Relaxed structures: P63/mmc Hf(0001) on P213 RhSi(111)

4 cells of Hf(0001) on 1 of RhSi(111), with [1-210] along [10-1]; the film is strained by +3.9% and +3.9% in the plane and −1.5% along its normal. The learned potential PET-MAD placed the film on the substrate, for up to three pairs of terminations. DFT then relaxed up to 6 Å on each side of the interface, with the rest of the substrate held and the rest of the film rigid, and the same atoms of each slab alone.

The interface (Hf20Rh20Si20), relaxed in r2SCAN+rVV10:
60
Lattice="6.6151 0 0 -3.3075 5.7288 0 0 0 38.4" pbc="T T F"
Si -1.124 2.373 7.363
Si 1.82 3.573 7.366
Si -0.687 5.526 7.363
Rh 4.865 0.188 8.002
Rh 1.035 1.43 8.002
Rh 4.032 4.125 8.001
Si 3.309 1.914 8.778
Rh 0.004 3.819 9.171
Si -0.604 1.552 9.878
Si 2.268 4.43 9.874
Si -1.657 5.477 9.879
Rh 3.97 0.397 10.702
Rh 1.666 2.093 10.702
Rh 4.286 3.241 10.702
Si -0.001 3.82 11.592
Rh 0.001 0 11.752
Si 2.263 0.603 12.556
Si 4.961 1.658 12.556
Si 2.699 3.468 12.556
Rh 0.64 2.279 13.396
Rh -1.654 4.035 13.396
Rh 1.014 5.144 13.396
Si 0 0 14.262
Rh 3.307 1.909 14.451
Si -1.061 2.471 15.215
Si 1.696 3.574 15.216
Si -0.64 5.411 15.216
Rh 4.962 0.228 16.12
Rh 1.022 1.315 16.121
Rh 3.932 4.183 16.123
Rh -0.001 3.818 16.945
Si 3.306 1.91 16.994
Si -0.71 1.723 17.934
Si 2.168 4.254 17.935
Si -1.461 5.481 17.932
Rh 3.904 0.394 18.9
Rh 1.696 2.151 18.901
Rh 4.32 3.183 18.902
Rh -3.307 5.728 19.282
Si -0.003 3.819 19.373
Hf -0.1 1.879 21.222
Hf 3.303 1.904 21.163
Hf 1.725 4.705 21.222
Hf -1.634 4.865 21.226
Hf 4.946 0.923 23.633
Hf 1.637 0.973 23.635
Hf 3.336 3.81 23.635
Hf 0.004 3.813 23.686
Hf -0.005 1.905 26.106
Hf 3.302 1.905 26.106
Hf -1.659 4.77 26.106
Hf 1.649 4.77 26.106
Hf 1.649 0.951 28.639
Hf 4.956 0.951 28.639
Hf -0.005 3.815 28.639
Hf 3.303 3.815 28.639
Hf -0.009 1.904 31.004
Hf 3.299 1.904 31.004
Hf -1.663 4.769 31.004
Hf 1.645 4.769 31.004

The strained slab of P63/mmc Hf(0001) alone (Hf20), relaxed in r2SCAN+rVV10:
20
Lattice="6.6151 0 0 -3.3075 5.7288 0 0 0 23.04" pbc="T T F"
Hf -0.001 1.908 6.706
Hf 3.303 1.903 6.705
Hf -1.653 4.769 6.706
Hf 1.647 4.766 6.706
Hf 1.655 0.947 9.02
Hf 4.963 0.947 9.018
Hf 0.001 3.811 9.021
Hf 3.31 3.811 9.018
Hf 0.001 1.903 11.517
Hf 3.309 1.903 11.517
Hf -1.653 4.767 11.517
Hf 1.655 4.767 11.517
Hf 1.655 0.949 14.05
Hf 4.962 0.949 14.05
Hf 0.001 3.813 14.05
Hf 3.309 3.813 14.05
Hf -0.003 1.902 16.415
Hf 3.305 1.902 16.415
Hf -1.657 4.766 16.415
Hf 1.651 4.766 16.415

The interface (Hf20Rh20Si20), relaxed in r2SCAN+rVV10:
60
Lattice="6.6151 0 0 -3.3075 5.7288 0 0 0 38.4" pbc="T T F"
Rh 3.308 1.911 7.04
Si -1.108 2.399 7.64
Si 1.789 3.571 7.646
Si -0.672 5.495 7.642
Rh 4.938 0.065 8.423
Rh 0.893 1.427 8.419
Rh 4.099 4.249 8.421
Si 3.306 1.915 9.33
Rh 0.003 3.818 9.62
Si -0.61 1.548 10.265
Si 2.274 4.428 10.266
Si -1.659 5.486 10.267
Rh 3.974 0.408 11.131
Rh 1.67 2.084 11.132
Rh 4.276 3.241 11.132
Si -0.001 3.82 12.008
Rh 0 0 12.165
Si 2.263 0.603 12.979
Si 4.961 1.658 12.979
Si 2.699 3.468 12.979
Rh 0.64 2.279 13.82
Rh -1.654 4.035 13.82
Rh 1.014 5.144 13.82
Si 0.002 0 14.694
Rh 3.308 1.909 14.873
Si -1.064 2.471 15.649
Si 1.699 3.568 15.651
Si -0.634 5.414 15.65
Rh 4.97 0.209 16.536
Rh 1.008 1.319 16.541
Rh 3.948 4.195 16.539
Si 3.309 1.907 17.402
Rh -0.001 3.817 17.394
Si -0.621 1.606 18.434
Si 2.227 4.383 18.433
Si -1.604 5.46 18.437
Rh 4.09 0.423 19.285
Rh 1.634 1.974 19.289
Rh 4.202 3.325 19.291
Si 0.001 3.817 19.718
Hf -0.152 1.865 21.515
Hf 3.308 1.894 21.547
Hf 1.767 4.647 21.514
Hf -1.608 4.906 21.524
Hf 3.305 5.72 23.942
Hf 1.636 2.808 23.953
Hf 4.926 2.884 23.959
Hf 0.05 5.723 23.955
Hf 0.001 1.896 26.415
Hf 3.308 1.896 26.415
Hf -1.653 4.76 26.415
Hf 1.655 4.76 26.415
Hf 1.655 2.851 28.948
Hf 4.963 2.851 28.948
Hf 0.001 5.715 28.948
Hf 3.309 5.715 28.948
Hf -0.002 1.899 31.313
Hf 3.306 1.899 31.313
Hf -1.656 4.763 31.313
Hf 1.652 4.763 31.313

The interface (Hf20Rh20Si20), relaxed in r2SCAN+rVV10:
60
Lattice="6.6151 0 0 -3.3075 5.7288 0 0 0 38.4" pbc="T T F"
Si 3.307 1.919 6.912
Rh 0.005 3.819 7.513
Si -0.572 1.611 7.973
Si 2.206 4.428 7.976
Si -1.618 5.427 7.976
Rh 4.107 0.497 8.733
Rh 1.686 1.934 8.737
Rh 4.14 3.312 8.735
Si -0.001 3.821 9.759
Rh 0.004 0 9.993
Si 2.268 0.603 10.677
Si 4.965 1.662 10.679
Si 2.695 3.468 10.677
Rh 0.687 2.318 11.512
Rh -1.647 3.976 11.511
Rh 0.957 5.168 11.511
Si 0 0 12.386
Rh 3.307 1.91 12.565
Si -1.045 2.513 13.38
Si 1.654 3.567 13.38
Si -0.609 5.377 13.38
Rh 4.961 0.216 14.22
Rh 1.014 1.324 14.22
Rh 3.948 4.189 14.22
Si 3.308 1.909 15.079
Rh 0 3.819 15.236
Si -0.606 1.56 16.097
Si 2.259 4.422 16.096
Si -1.653 5.471 16.096
Rh 3.975 0.376 16.898
Rh 1.648 2.094 16.898
Rh 4.3 3.252 16.897
Si 0 3.816 17.724
Rh 3.307 5.727 18.036
Si 2.185 0.562 18.785
Si 5.03 1.607 18.786
Si 2.701 3.552 18.78
Rh 0.846 2.396 19.618
Rh -1.656 3.795 19.616
Rh 0.805 5.256 19.617
Hf 1.73 0.829 21.584
Hf 5.026 1.069 21.586
Hf 3.161 3.804 21.58
Hf -0.006 3.809 21.769
Hf 3.304 1.903 24.044
Hf 0.031 1.876 24.102
Hf -1.695 4.751 24.101
Hf 1.652 4.804 24.102
Hf 1.654 0.945 26.534
Hf 4.962 0.945 26.534
Hf 0.001 3.809 26.534
Hf 3.308 3.809 26.534
Hf 0.001 1.9 29.067
Hf 3.309 1.9 29.067
Hf -1.653 4.764 29.067
Hf 1.655 4.764 29.067
Hf 1.652 0.948 31.431
Hf 4.959 0.948 31.431
Hf -0.002 3.812 31.431
Hf 3.305 3.812 31.431
